Relaxed structures from a DFT study of these cases:
- an O vacancy with added F near the interface of amorphous Al2O3 on amorphous SiO2
- an O vacancy near the interface of amorphous Al2O3 on amorphous SiO2

They can include metastable forms and reference structures, such as a clean host or a free molecule. Learned potentials proposed many of the starting structures, and made any amorphous part.

A periodic cell (Al52FO147Si35, net moment 1 μB), relaxed in r2SCAN:
235
Lattice="11 0 0 0 11 0 0 0 24.3453" pbc="T T T"
Al 2.399 8.408 0.037
Al 5.36 0.993 0.135
Al 2.51 2.91 0.139
O 2.885 6.34 0.195
Si 7.129 7.421 0.278
O 1.057 1.953 0.356
Si 8.904 5.151 0.409
O 4.204 8.693 0.367
O 4.081 2.153 0.506
Al 6.004 4.819 0.585
O 2.402 10.29 0.583
Al 0.898 0.212 0.729
Al 10.524 2.802 0.835
O 7.656 4.345 1.135
O 9.451 1.526 1.167
O 6.06 6.541 1.189
Al 9.846 7.763 1.238
O 8.087 8.293 1.298
O 9.562 6.032 1.64
Al 3.849 10.007 1.612
O 5.152 0.189 1.743
O 1.853 7.995 1.679
O 2.651 3.705 1.763
Al 2.389 6.319 1.93
O 5.448 4.094 2.071
Al 4.18 2.941 2.178
O 10.934 3.533 2.389
O 0.638 10.861 2.477
Al 8.521 1.246 2.559
O 10.494 8.551 2.605
O 7.508 10.82 2.8
O 1.194 5.535 2.943
Al 5.435 6.774 2.931
Al 7.422 9.075 2.911
Al 1.26 9.187 2.861
Al 7.138 4.097 2.993
Al 10.333 5.139 2.982
O 5.8 8.461 2.979
O 7.106 2.259 3.102
Al 1.531 3.687 3.191
O 3.687 6.44 3.183
O 3.08 9.873 3.179
Al 5.944 0.853 3.266
O 4.439 1.994 3.635
O 8.773 4.363 3.672
Al 0.356 0.874 3.889
O 1.686 1.996 3.879
O 6.37 5.595 3.925
O 9.63 1.339 3.951
O 8.376 8.4 4.202
O 10.163 6.265 4.31
Al 10.189 7.997 4.332
O 2.774 4.078 4.432
O 1.004 8.521 4.474
Al 3.883 10.268 4.691
O 5.568 10.839 4.7
Al 3.023 5.768 4.783
Al 3.178 2.344 4.985
Al 9.13 5.179 5.319
Al 9.433 2.381 5.37
O 10.892 3.336 5.377
O 0.311 10.896 5.42
O 3.032 0.539 5.601
O 3.538 8.795 5.624
O 4.398 5.735 5.829
Al 6.232 5.943 5.753
O 8.377 3.626 6.038
O 8.021 6.362 6.008
Al 7.902 8.219 5.992
Al 1.834 8.33 5.966
O 1.973 6.589 6.135
O 6.095 7.713 6.157
O 9.979 8.39 6.153
O 8.013 10.091 6.159
Al 6.505 0.032 6.261
Al 9.766 10.425 6.367
Al 1.636 0.16 6.581
O 9.564 1.239 6.699
O 6.564 1.655 6.72
O 3.525 2.97 6.679
O 10.294 5.467 6.711
Al 4.71 8.48 6.888
Al 10.999 3.928 7
O 6.092 4.587 6.997
Al 7.129 3.185 7.166
Al 4.332 4.562 7.262
O 5.581 9.96 7.255
O 1.679 9.524 7.353
Al 9.785 6.915 7.539
O 1.275 1.462 7.691
O 1.551 4.24 7.686
Al 1.819 5.959 7.853
O 8.382 8.155 7.977
O 10.103 10.461 8.163
Al 10.508 1.341 8.288
Al 2.531 2.816 8.253
O 10.118 3.147 8.359
O 3.524 5.876 8.35
O 0.425 7 8.463
O 3.97 8.719 8.532
O 8.87 5.893 8.863
Al 8.716 9.712 8.875
O 7.399 3.429 8.961
O 4.249 3.609 8.961
Al 2.392 9.351 9.02
Al 5.63 9.598 9.007
Al 9.024 4.169 9.342
O 7.235 10.495 9.251
Al 7.879 7.239 9.518
O 4.959 0.099 9.714
O 6.244 7.99 9.727
Al 5.835 3.684 9.817
O 1.909 2.71 9.938
O 2.364 10.817 9.99
O 10.801 1.037 10.116
Al 3.686 5.333 10.148
O 1.717 5.434 10.175
F 8.897 8.647 10.227
Al 0.64 6.853 10.251
O 1.857 8.19 10.326
O 5.557 5.28 10.425
Al 6.565 0.68 10.483
Al 1.565 1.221 10.81
O 8.208 1.26 10.883
O 9.798 4.137 10.911
Si 9.575 0.459 11.091
O 5.861 2.399 11.063
O 3.98 6.87 11.128
Al 3.972 10.79 11.131
O 7.767 6.609 11.188
Al 5.861 6.934 11.232
Al 1.472 3.935 11.278
O 10.389 7.119 11.364
Si 2.897 7.958 11.646
O 3.278 4.134 11.689
O 3.627 9.31 11.932
O 5.777 10.894 11.918
O 3.064 0.975 12.069
O 0.891 2.301 12.181
O 7.561 3.933 12.174
Si 9.036 6.961 12.211
Si 9.139 4.222 12.395
O 10.129 0.532 12.617
Si 6.394 2.94 12.568
O 0.882 4.879 12.651
O 1.973 7.331 12.789
O 6.003 7.739 12.801
O 9.198 5.648 13.139
O 8.581 8.204 13.141
Si 10.727 1.908 13.279
O 5.28 3.841 13.316
Si 3.671 4.007 13.282
O 9.655 3.078 13.379
Si 6.077 0.219 13.478
O 6.832 1.668 13.47
Si 1.611 5.944 13.584
Si 3.224 1.085 13.706
Si 7.081 8.387 13.795
O 3.084 2.667 14.012
O 3.052 5.286 14.063
O 6.901 10 14.091
O 4.643 0.477 14.177
O 2.127 0.177 14.451
O 0.077 1.618 14.815
O 0.646 6.389 14.78
O 7.05 7.719 15.266
Si 1.046 0.588 15.587
Si 10.962 6.509 16.218
O 0.275 10.319 16.169
O 9.789 5.415 16.466
O 10.306 7.974 16.454
O 1.794 1.338 16.78
Si 6.862 7.837 16.858
O 5.387 7.29 17.236
O 1.131 6.295 17.301
Si 10.675 9.312 17.28
O 7.083 9.415 17.308
O 8.143 1.185 17.608
O 7.786 6.724 17.584
O 1.714 3.758 17.654
Si 8.831 5.517 17.779
O 3.192 8.322 17.923
O 8.18 4.014 17.98
Si 1.859 2.229 18.102
O 9.439 9.981 18.052
Si 7.955 10.586 18.08
Si 1.857 5.243 18.263
O 3.415 5.691 18.29
Si 4.212 7.114 18.297
O 0.691 8.948 18.467
Si 7.999 2.515 18.601
O 3.294 1.99 18.819
O 9.747 6.067 19.008
Si 2.191 8.983 18.998
O 0.737 1.737 19.187
O 6.512 2.28 19.238
O 2.599 10.508 19.235
O 7.278 10.76 19.556
O 1.109 5.212 19.712
O 4.725 7.274 19.844
Si 3.319 0.777 19.897
O 9.047 2.412 19.859
O 4.819 0.39 20.214
Si 6.323 0.94 20.155
Si 10.672 5.723 20.294
O 2.342 8.114 20.358
Si 0.792 1.397 20.79
O 9.716 4.689 21.081
Si 3.675 7.517 21.064
O 10.96 0.1 21.245
O 2.378 1.224 21.165
Si 9.575 3.119 21.234
O 0.005 6.807 21.41
O 0.073 2.598 21.59
O 6.618 1.325 21.667
O 3.378 6.186 21.914
O 4.32 8.613 22.061
O 9.933 8.963 22.104
O 8.559 2.821 22.45
Si 10.114 10.505 22.511
Si 0.022 7.869 22.612
O 8.676 0.208 22.713
Si 7.715 1.493 22.826
O 1.533 8.354 22.916
O 2.496 4.066 23.243
Si 3.435 5.362 23.3
Si 5.065 9.145 23.358
O 5.117 10.718 23.372
O 6.488 8.381 23.533
O 4.967 4.908 23.6
O 8.004 6.241 23.893
O 10.86 10.526 23.925
O 10.491 7.383 24.06
O 6.893 1.71 24.195
O 10.012 4.171 24.212

A periodic cell (Al52FO147Si35, charge +1), relaxed in r2SCAN:
235
Lattice="11 0 0 0 11 0 0 0 24.3453" pbc="T T T"
Al 2.382 8.426 0.013
Al 5.355 1.022 0.114
Al 2.496 2.918 0.127
O 2.882 6.34 0.179
Si 7.14 7.434 0.232
O 4.186 8.717 0.329
O 1.039 1.971 0.369
Si 8.921 5.179 0.428
O 4.064 2.166 0.508
Al 6.019 4.82 0.577
O 2.368 10.309 0.586
Al 0.862 0.234 0.744
Al 10.523 2.84 0.857
O 9.459 1.561 1.2
O 7.671 4.375 1.163
O 6.074 6.559 1.152
Al 9.875 7.771 1.196
O 8.116 8.326 1.226
Al 3.843 10.037 1.572
O 5.155 0.206 1.723
O 9.562 6.06 1.677
O 1.856 8.006 1.661
O 2.625 3.72 1.758
Al 2.384 6.331 1.904
O 5.442 4.112 2.065
Al 4.166 2.967 2.171
O 10.919 3.597 2.414
O 0.625 10.897 2.504
Al 8.514 1.308 2.583
O 10.527 8.557 2.565
Al 7.44 9.125 2.789
Al 1.274 9.22 2.83
O 7.515 10.869 2.788
Al 5.436 6.813 2.872
O 5.834 8.491 2.922
Al 7.131 4.139 3.003
Al 10.31 5.177 3.049
O 1.224 5.581 3.014
O 7.086 2.3 3.117
O 3.695 6.478 3.136
O 3.074 9.895 3.147
Al 5.932 0.88 3.248
Al 1.524 3.718 3.194
O 4.396 1.991 3.621
O 8.747 4.414 3.748
Al 0.31 0.889 3.92
O 6.345 5.641 3.896
O 9.613 1.43 3.986
O 1.601 2.056 3.966
O 8.415 8.438 4.072
Al 10.214 8.04 4.288
O 2.806 4.088 4.405
O 10.176 6.309 4.39
O 0.986 8.599 4.474
Al 3.853 10.328 4.65
Al 2.991 5.796 4.701
O 5.547 10.828 4.659
Al 3.153 2.375 4.99
Al 9.399 2.471 5.407
Al 9.119 5.241 5.414
O 10.787 3.538 5.482
O 0.253 10.928 5.462
O 3.009 0.577 5.599
O 3.539 8.865 5.607
Al 6.171 5.982 5.705
Al 7.811 8.241 5.734
O 4.35 5.769 5.786
Al 1.863 8.389 5.938
O 7.941 6.446 5.974
O 8.353 3.699 6.142
O 1.954 6.637 6.077
O 6.045 7.785 6.062
O 7.973 10.044 6.114
Al 6.489 0.029 6.197
O 9.924 8.456 6.169
Al 9.69 10.465 6.434
O 6.526 1.68 6.52
Al 1.607 0.202 6.579
O 9.511 1.279 6.709
O 3.479 3.024 6.703
O 10.184 5.629 6.892
Al 4.708 8.562 6.869
O 6.05 4.635 6.97
Al 7.011 3.184 7.112
Al 10.874 4.062 7.135
Al 4.306 4.607 7.226
O 1.673 9.564 7.346
O 5.627 10 7.283
Al 10.048 7.235 7.528
O 1.26 1.497 7.711
O 1.481 4.308 7.741
Al 1.883 6.011 7.777
O 10.078 10.522 8.211
Al 10.496 1.337 8.277
Al 2.474 2.873 8.266
O 3.563 5.938 8.302
O 10.067 3.117 8.438
O 0.608 7.109 8.444
O 3.97 8.771 8.51
O 8.866 8.082 8.579
O 7.169 3.212 8.917
O 4.173 3.681 9.008
Al 2.409 9.409 9.01
Al 5.691 9.537 9.007
O 8.604 5.5 9.062
Al 8.964 9.724 9.315
Al 8.781 3.858 9.388
Al 7.762 6.949 9.38
O 6.188 7.817 9.52
O 7.301 10.225 9.462
O 5.036 0.093 9.711
Al 5.731 3.63 9.886
O 1.923 2.748 9.989
O 2.402 10.877 9.99
O 10.826 1.183 10.145
Al 3.739 5.405 10.099
O 1.81 5.482 10.192
Al 0.753 6.923 10.234
O 1.925 8.266 10.35
O 8.215 1.336 10.433
Al 6.624 0.591 10.478
O 5.608 5.277 10.455
Al 1.593 1.245 10.856
F 9.6 9.811 10.853
Si 9.595 1.623 11.11
O 9.532 3.426 11.098
O 4.021 6.915 11.117
O 7.77 6.881 11.135
O 10.35 7.29 11.111
Al 4.017 10.832 11.129
O 5.904 2.459 11.214
Al 5.88 6.981 11.217
Al 1.629 3.98 11.297
Si 2.95 8.008 11.662
O 3.357 4.145 11.771
O 3.694 9.353 11.949
O 5.83 10.927 11.947
O 3.089 1.001 12.082
Si 9.082 7.137 12.076
O 0.908 2.315 12.28
O 0.876 4.954 12.543
O 9.74 1.114 12.618
O 7.561 3.986 12.57
Si 9.137 4.216 12.615
Si 6.356 2.958 12.74
O 2 7.357 12.777
O 6.03 7.766 12.794
O 9.338 5.753 12.859
O 8.63 8.239 13.161
Si 3.646 4.007 13.386
Si 6.097 0.212 13.523
Si 10.761 2.079 13.463
O 5.244 3.831 13.509
O 6.86 1.656 13.557
Si 1.573 5.978 13.562
Si 3.225 1.077 13.73
O 9.927 3.423 13.742
Si 7.117 8.387 13.806
O 3.034 2.651 14.066
O 2.959 5.277 14.119
O 6.904 9.988 14.133
O 4.651 0.487 14.188
O 2.133 0.139 14.441
O 0.544 6.414 14.703
O 0.052 1.488 14.9
O 7.088 7.683 15.256
Si 1.094 0.496 15.636
Si 10.922 6.477 16.183
O 0.366 10.211 16.215
O 9.742 5.389 16.418
O 10.275 7.932 16.483
O 1.848 1.283 16.793
Si 6.863 7.814 16.849
O 1.136 6.211 17.199
O 5.369 7.296 17.188
Si 10.679 9.251 17.32
O 7.1 9.388 17.298
O 8.143 1.159 17.598
O 7.755 6.685 17.588
O 1.709 3.7 17.661
Si 8.81 5.482 17.757
O 3.16 8.283 17.905
O 8.164 3.982 17.956
Si 1.871 2.177 18.124
O 9.453 9.974 18.051
Si 7.96 10.563 18.077
Si 1.863 5.207 18.215
O 3.419 5.66 18.228
Si 4.204 7.089 18.258
O 0.667 8.866 18.523
Si 7.991 2.488 18.591
O 3.3 1.957 18.854
O 9.753 6.03 18.963
Si 2.185 8.943 19.005
O 0.74 1.663 19.19
O 6.503 2.246 19.223
O 2.598 10.47 19.221
O 7.282 10.735 19.552
O 1.127 5.236 19.668
O 9.045 2.403 19.845
O 4.731 7.241 19.802
Si 3.321 0.727 19.913
Si 6.322 0.913 20.15
O 4.824 0.343 20.227
Si 10.684 5.72 20.255
O 2.36 8.084 20.362
Si 0.787 1.343 20.8
Si 3.706 7.5 21.04
O 9.756 4.677 21.061
O 2.371 1.156 21.181
Si 9.591 3.109 21.214
O 10.946 0.063 21.292
O 10.994 6.832 21.353
O 0.083 2.57 21.572
O 6.626 1.323 21.654
O 3.413 6.182 21.909
O 4.341 8.621 22.017
O 9.884 8.94 22.163
O 8.577 2.825 22.438
Si 0.011 7.849 22.593
Si 10.083 10.485 22.554
O 8.658 0.212 22.75
Si 7.713 1.512 22.817
O 1.511 8.373 22.897
O 2.495 4.069 23.23
Si 3.444 5.357 23.291
Si 5.061 9.162 23.323
O 5.107 10.736 23.36
O 6.483 8.396 23.503
O 4.97 4.894 23.602
O 8.022 6.244 23.883
O 10.524 7.302 24.042
O 10.814 10.496 23.982
O 6.88 1.758 24.179
O 10.02 4.196 24.224

A periodic cell (Al52FO147Si35, charge +1), relaxed in r2SCAN:
235
Lattice="11 0 0 0 11 0 0 0 24.3453" pbc="T T T"
Al 2.395 8.391 0.035
Al 5.362 0.998 0.132
Al 2.512 2.911 0.137
O 2.882 6.34 0.189
Si 7.136 7.415 0.242
O 1.062 1.952 0.376
Si 8.914 5.152 0.411
O 4.199 8.695 0.356
O 4.085 2.162 0.516
Al 6.015 4.813 0.581
O 2.384 10.284 0.597
Al 0.885 0.211 0.749
Al 10.532 2.808 0.843
O 7.667 4.346 1.147
O 9.461 1.534 1.183
O 6.079 6.542 1.179
Al 9.862 7.759 1.216
O 8.101 8.306 1.247
Al 3.84 10.007 1.599
O 5.143 0.187 1.742
O 9.556 6.037 1.652
O 1.867 7.984 1.691
O 2.65 3.719 1.767
Al 2.394 6.303 1.924
O 5.452 4.113 2.082
Al 4.183 2.955 2.179
O 10.93 3.547 2.404
O 0.627 10.858 2.503
Al 8.514 1.263 2.559
O 10.52 8.528 2.593
Al 7.421 9.093 2.817
O 7.5 10.835 2.783
Al 5.445 6.771 2.909
Al 1.264 9.184 2.861
Al 7.143 4.105 2.994
Al 10.331 5.149 2.996
O 1.205 5.542 2.979
O 5.817 8.458 2.971
O 7.097 2.269 3.111
Al 1.53 3.684 3.194
O 3.7 6.432 3.175
O 3.076 9.861 3.176
Al 5.936 0.859 3.257
O 4.428 1.993 3.635
O 8.771 4.37 3.704
Al 0.328 0.874 3.908
O 1.665 1.994 3.898
O 6.382 5.614 3.939
O 9.604 1.345 3.969
O 8.397 8.417 4.1
O 10.155 6.275 4.331
Al 10.2 8.002 4.319
O 2.774 4.066 4.441
O 0.975 8.559 4.511
Al 3.872 10.281 4.674
O 5.559 10.832 4.693
Al 3.023 5.76 4.758
Al 3.168 2.341 4.985
Al 9.12 5.196 5.344
Al 9.406 2.382 5.39
O 10.881 3.308 5.416
O 0.259 10.898 5.456
O 3.015 0.535 5.603
O 3.554 8.813 5.631
O 4.395 5.723 5.823
Al 6.213 5.947 5.757
Al 7.876 8.223 5.793
O 8.006 6.403 6.035
Al 1.865 8.334 5.965
O 8.373 3.647 6.075
O 1.982 6.593 6.118
Al 6.492 0.031 6.238
O 6.1 7.737 6.16
O 9.843 8.361 6.2
O 7.974 10.038 6.169
Al 9.713 10.421 6.417
Al 1.614 0.158 6.574
O 9.504 1.229 6.725
O 6.551 1.659 6.665
O 3.526 2.964 6.694
O 10.295 5.479 6.726
Al 4.723 8.523 6.898
Al 10.984 3.932 7.017
O 6.09 4.608 7.037
Al 7.1 3.177 7.161
Al 4.323 4.563 7.261
O 5.611 9.987 7.294
O 1.668 9.522 7.354
Al 9.8 6.914 7.594
O 1.271 1.448 7.708
O 1.544 4.239 7.693
Al 1.824 5.958 7.826
O 10.095 10.494 8.212
Al 10.511 1.336 8.284
Al 2.518 2.815 8.253
O 3.524 5.886 8.341
O 10.129 3.112 8.377
O 0.442 6.976 8.453
O 8.737 8.114 8.545
O 3.973 8.756 8.535
O 8.704 5.699 8.747
O 7.352 3.302 8.971
O 4.23 3.625 8.987
Al 2.403 9.39 9.013
Al 5.65 9.594 9.028
Al 8.837 9.732 9.107
Al 8.974 4.055 9.333
Al 7.698 6.972 9.404
O 7.279 10.371 9.426
O 6.19 7.913 9.63
O 5.002 0.115 9.735
Al 5.814 3.665 9.831
O 1.901 2.729 9.945
O 2.39 10.852 9.996
Al 3.689 5.338 10.13
O 10.817 1.027 10.168
O 1.719 5.461 10.183
Al 0.651 6.889 10.23
O 1.866 8.221 10.303
O 5.597 5.298 10.401
Al 6.574 0.679 10.537
Al 1.605 1.25 10.84
F 9.499 9.964 10.809
O 8.243 1.228 10.888
O 9.762 4.136 10.893
O 5.896 2.422 11.113
O 7.753 6.727 11.137
O 3.974 6.868 11.131
O 10.271 7.344 11.141
Al 3.989 10.813 11.146
Si 9.642 0.601 11.207
Al 5.828 6.968 11.239
Al 1.488 3.968 11.274
Si 2.892 7.975 11.626
O 3.292 4.155 11.685
O 3.65 9.312 11.91
O 5.767 10.931 11.967
O 3.071 0.992 12.087
Si 9.028 7.083 12.13
O 0.905 2.344 12.202
O 7.574 3.998 12.246
Si 9.159 4.298 12.393
Si 6.408 2.989 12.615
O 0.86 4.931 12.615
O 10.135 0.624 12.718
O 1.923 7.363 12.742
O 6.004 7.78 12.791
O 9.267 5.771 13.03
O 8.563 8.301 13.081
O 5.279 3.889 13.336
Si 3.67 4.047 13.286
Si 10.771 2.017 13.355
O 9.7 3.19 13.409
Si 6.068 0.265 13.528
O 6.845 1.706 13.503
Si 1.59 5.982 13.571
Si 3.216 1.126 13.73
Si 7.077 8.43 13.798
O 3.075 2.712 14.011
O 3.036 5.335 14.036
O 6.886 10.035 14.123
O 4.634 0.532 14.216
O 2.1 0.224 14.451
O 0.629 6.422 14.763
O 0.12 1.728 14.882
O 7.08 7.732 15.249
Si 1.049 0.629 15.627
Si 10.959 6.528 16.215
O 0.231 10.369 16.156
O 9.784 5.433 16.443
O 10.316 7.999 16.445
O 1.833 1.32 16.825
Si 6.875 7.846 16.851
O 5.395 7.303 17.212
O 1.138 6.29 17.277
Si 10.675 9.336 17.277
O 7.096 9.423 17.296
O 8.152 1.188 17.612
O 7.791 6.727 17.572
O 1.724 3.753 17.66
Si 8.834 5.516 17.768
O 3.21 8.342 17.914
O 8.187 4.013 17.967
Si 1.876 2.233 18.141
O 9.442 9.981 18.071
Si 7.959 10.591 18.087
Si 1.869 5.248 18.251
O 3.424 5.704 18.26
Si 4.223 7.126 18.28
O 0.715 8.976 18.439
Si 8.005 2.519 18.605
O 3.306 2.006 18.866
O 9.757 6.061 18.99
Si 2.208 8.996 18.993
O 0.747 1.736 19.216
O 6.518 2.282 19.241
O 2.612 10.517 19.258
O 7.277 10.762 19.559
O 1.126 5.229 19.7
O 4.733 7.273 19.83
Si 3.328 0.782 19.932
O 9.051 2.423 19.865
O 4.829 0.392 20.24
Si 6.33 0.946 20.163
Si 10.684 5.73 20.279
O 2.345 8.105 20.34
Si 0.796 1.39 20.82
Si 3.679 7.517 21.049
O 9.742 4.696 21.08
O 2.383 1.221 21.2
Si 9.581 3.128 21.241
O 10.975 0.087 21.281
O 0.005 6.833 21.379
O 0.068 2.589 21.614
O 6.628 1.335 21.674
O 3.389 6.189 21.91
O 4.31 8.624 22.044
O 9.911 8.961 22.14
O 8.556 2.848 22.457
Si 10.109 10.503 22.539
Si 0.019 7.866 22.605
O 8.685 0.232 22.733
Si 7.72 1.514 22.833
O 1.526 8.363 22.915
O 2.498 4.066 23.242
Si 3.439 5.361 23.293
Si 5.059 9.146 23.342
O 5.12 10.719 23.375
O 6.477 8.368 23.507
O 4.968 4.905 23.606
O 8.011 6.226 23.88
O 10.508 7.338 24.05
O 10.837 10.507 23.967
O 6.892 1.727 24.205
O 10.028 4.176 24.223

A periodic cell (Al52FO147Si35, charge +1), relaxed in r2SCAN:
235
Lattice="11 0 0 0 11 0 0 0 24.3453" pbc="T T T"
Al 2.394 8.388 0.032
Al 5.367 1.005 0.12
Al 2.515 2.914 0.142
O 2.888 6.34 0.195
Si 7.128 7.402 0.229
O 1.066 1.954 0.368
Si 8.915 5.147 0.399
O 4.198 8.702 0.351
O 4.091 2.167 0.507
Al 6.016 4.8 0.571
O 2.373 10.279 0.591
Al 0.878 0.215 0.732
Al 10.538 2.807 0.837
O 7.67 4.338 1.137
O 9.46 1.534 1.156
O 6.078 6.528 1.171
Al 9.85 7.758 1.198
O 8.089 8.297 1.231
O 9.557 6.034 1.64
Al 3.834 10.014 1.591
O 5.132 0.201 1.733
O 1.866 7.981 1.69
O 2.655 3.701 1.784
Al 2.392 6.301 1.927
O 5.454 4.103 2.077
Al 4.189 2.939 2.182
O 10.934 3.53 2.408
Al 8.508 1.247 2.525
O 0.615 10.873 2.485
O 10.502 8.542 2.568
Al 7.407 9.081 2.804
Al 1.249 9.199 2.835
O 7.492 10.823 2.755
Al 5.447 6.764 2.9
O 5.797 8.455 2.945
Al 7.141 4.095 2.981
Al 10.337 5.142 2.978
O 1.212 5.523 2.979
O 7.099 2.26 3.09
Al 5.937 0.856 3.243
Al 1.535 3.666 3.209
O 3.706 6.411 3.173
O 3.061 9.885 3.164
O 4.432 1.999 3.654
O 8.764 4.363 3.696
Al 0.32 0.879 3.9
O 9.586 1.321 3.94
O 1.681 1.976 3.904
O 6.374 5.607 3.943
O 8.37 8.382 4.08
O 10.144 6.28 4.299
Al 10.184 8.01 4.294
O 2.772 4.046 4.485
O 0.96 8.572 4.476
Al 3.865 10.294 4.658
O 5.552 10.825 4.66
Al 3.042 5.745 4.752
Al 3.174 2.334 5.016
Al 9.108 5.21 5.309
Al 9.374 2.334 5.369
O 10.874 3.226 5.397
O 0.243 10.881 5.433
O 3.019 0.54 5.629
O 3.553 8.811 5.594
Al 6.201 5.944 5.76
Al 7.875 8.219 5.794
O 4.382 5.735 5.862
Al 1.867 8.325 5.91
O 1.933 6.58 6.006
O 8.431 3.655 6.101
O 8.009 6.391 6.056
O 6.1 7.738 6.136
O 7.955 10.033 6.116
Al 6.502 0.051 6.192
O 9.829 8.373 6.16
Al 9.694 10.363 6.398
Al 1.592 0.104 6.548
O 6.571 1.699 6.541
O 9.468 1.178 6.706
O 10.317 5.483 6.679
O 3.503 2.976 6.828
Al 4.738 8.554 6.859
Al 10.849 3.877 6.986
O 6.09 4.602 7.028
Al 7.117 3.182 7.146
O 5.593 10.036 7.243
Al 4.314 4.609 7.349
O 1.659 9.476 7.325
Al 9.717 6.859 7.608
O 1.19 1.369 7.687
O 1.404 4.201 7.664
Al 1.653 5.931 7.655
Al 2.287 2.748 8.165
O 10.028 10.415 8.204
Al 10.433 1.244 8.277
O 3.303 5.888 8.296
O 10.118 3.032 8.388
O 0.386 6.97 8.436
O 8.579 8.038 8.448
O 3.999 8.764 8.476
O 8.815 5.664 8.793
O 7.43 3.273 8.934
Al 2.428 9.332 8.977
Al 5.654 9.669 8.988
Al 8.74 9.639 9.08
O 4.431 3.959 9.154
O 7.274 10.498 9.325
Al 9.034 4.016 9.365
Al 7.59 6.811 9.424
O 4.988 0.193 9.693
O 6.198 8.07 9.653
O 1.95 2.688 9.914
Al 6.038 3.898 9.864
Al 3.454 5.263 10.047
O 2.38 10.781 9.975
O 10.815 0.963 10.151
O 1.614 5.384 10.238
O 6.339 5.589 10.18
Al 0.661 6.879 10.201
O 1.993 8.088 10.23
Al 6.571 0.783 10.47
Al 1.609 1.194 10.805
F 9.402 9.948 10.795
O 8.251 1.279 10.872
O 9.824 4.116 10.925
O 4.118 6.672 11.044
O 5.965 2.561 11.085
O 7.959 7.147 11.114
Al 4.018 10.778 11.103
Si 9.614 0.576 11.184
Al 5.96 7.136 11.22
Al 1.43 3.918 11.331
O 10.487 7.466 11.282
Si 3.042 7.835 11.524
O 3.254 4.13 11.688
O 3.854 9.168 11.701
O 5.79 0.008 11.916
O 3.039 0.88 12.081
O 0.896 2.304 12.169
Si 9.172 7.231 12.177
O 7.62 4.066 12.302
Si 9.212 4.349 12.419
Si 6.445 3.044 12.618
O 10.101 0.622 12.699
O 0.875 4.892 12.7
O 2.111 7.288 12.701
O 6.102 7.809 12.828
O 9.314 5.84 12.992
O 8.702 8.359 13.239
Si 10.758 2.001 13.337
O 5.288 3.934 13.306
Si 3.675 4.024 13.277
O 9.735 3.216 13.426
Si 6.1 0.294 13.487
O 6.847 1.75 13.5
Si 1.647 5.975 13.586
Si 3.23 1.071 13.716
Si 7.169 8.477 13.837
O 3.111 2.66 13.971
O 3.057 5.281 14.085
O 6.946 10.09 14.088
O 4.657 0.486 14.181
O 2.127 0.185 14.472
O 0.689 6.517 14.745
O 0.14 1.701 14.851
O 7.098 7.793 15.289
Si 1.065 0.62 15.624
Si 10.989 6.559 16.194
O 0.235 10.38 16.174
O 9.813 5.458 16.408
O 10.325 8.013 16.457
O 1.843 1.335 16.811
Si 6.893 7.865 16.885
O 5.419 7.303 17.236
O 1.16 6.297 17.262
Si 10.682 9.347 17.293
O 7.1 9.437 17.351
O 8.17 1.197 17.619
O 7.82 6.735 17.577
O 1.723 3.761 17.652
Si 8.867 5.524 17.741
O 8.222 4.019 17.937
O 3.222 8.335 17.916
Si 1.879 2.242 18.131
O 9.455 9.99 18.097
Si 7.976 10.608 18.118
Si 1.883 5.254 18.241
O 3.441 5.698 18.254
Si 4.236 7.122 18.288
O 0.729 8.982 18.447
Si 8.023 2.537 18.596
O 3.308 2.018 18.859
O 9.791 6.05 18.969
Si 2.223 9 18.992
O 0.751 1.738 19.203
O 6.532 2.312 19.23
O 2.638 10.52 19.244
O 7.303 10.801 19.592
O 1.151 5.241 19.697
O 4.736 7.267 19.841
Si 3.338 0.792 19.922
O 9.06 2.446 19.864
O 4.842 0.419 20.234
Si 6.339 0.986 20.167
Si 10.705 5.737 20.269
O 2.349 8.114 20.342
Si 0.8 1.393 20.807
O 9.764 4.71 21.082
Si 3.679 7.52 21.052
O 2.385 1.218 21.189
Si 9.596 3.143 21.241
O 10.968 0.095 21.263
O 0.014 6.852 21.36
O 0.082 2.595 21.607
O 6.617 1.394 21.678
O 3.385 6.196 21.918
O 4.301 8.635 22.042
O 9.906 8.969 22.127
O 8.576 2.86 22.462
Si 10.099 10.513 22.519
Si 0.015 7.874 22.593
O 8.671 0.24 22.707
Si 7.724 1.534 22.829
O 1.521 8.365 22.916
O 2.491 4.072 23.251
Si 3.438 5.362 23.295
Si 5.059 9.148 23.337
O 5.14 10.719 23.369
O 6.468 8.352 23.492
O 4.966 4.898 23.599
O 8.006 6.214 23.868
O 10.829 10.522 23.945
O 10.494 7.338 24.032
O 6.9 1.736 24.207
O 10.04 4.179 24.222
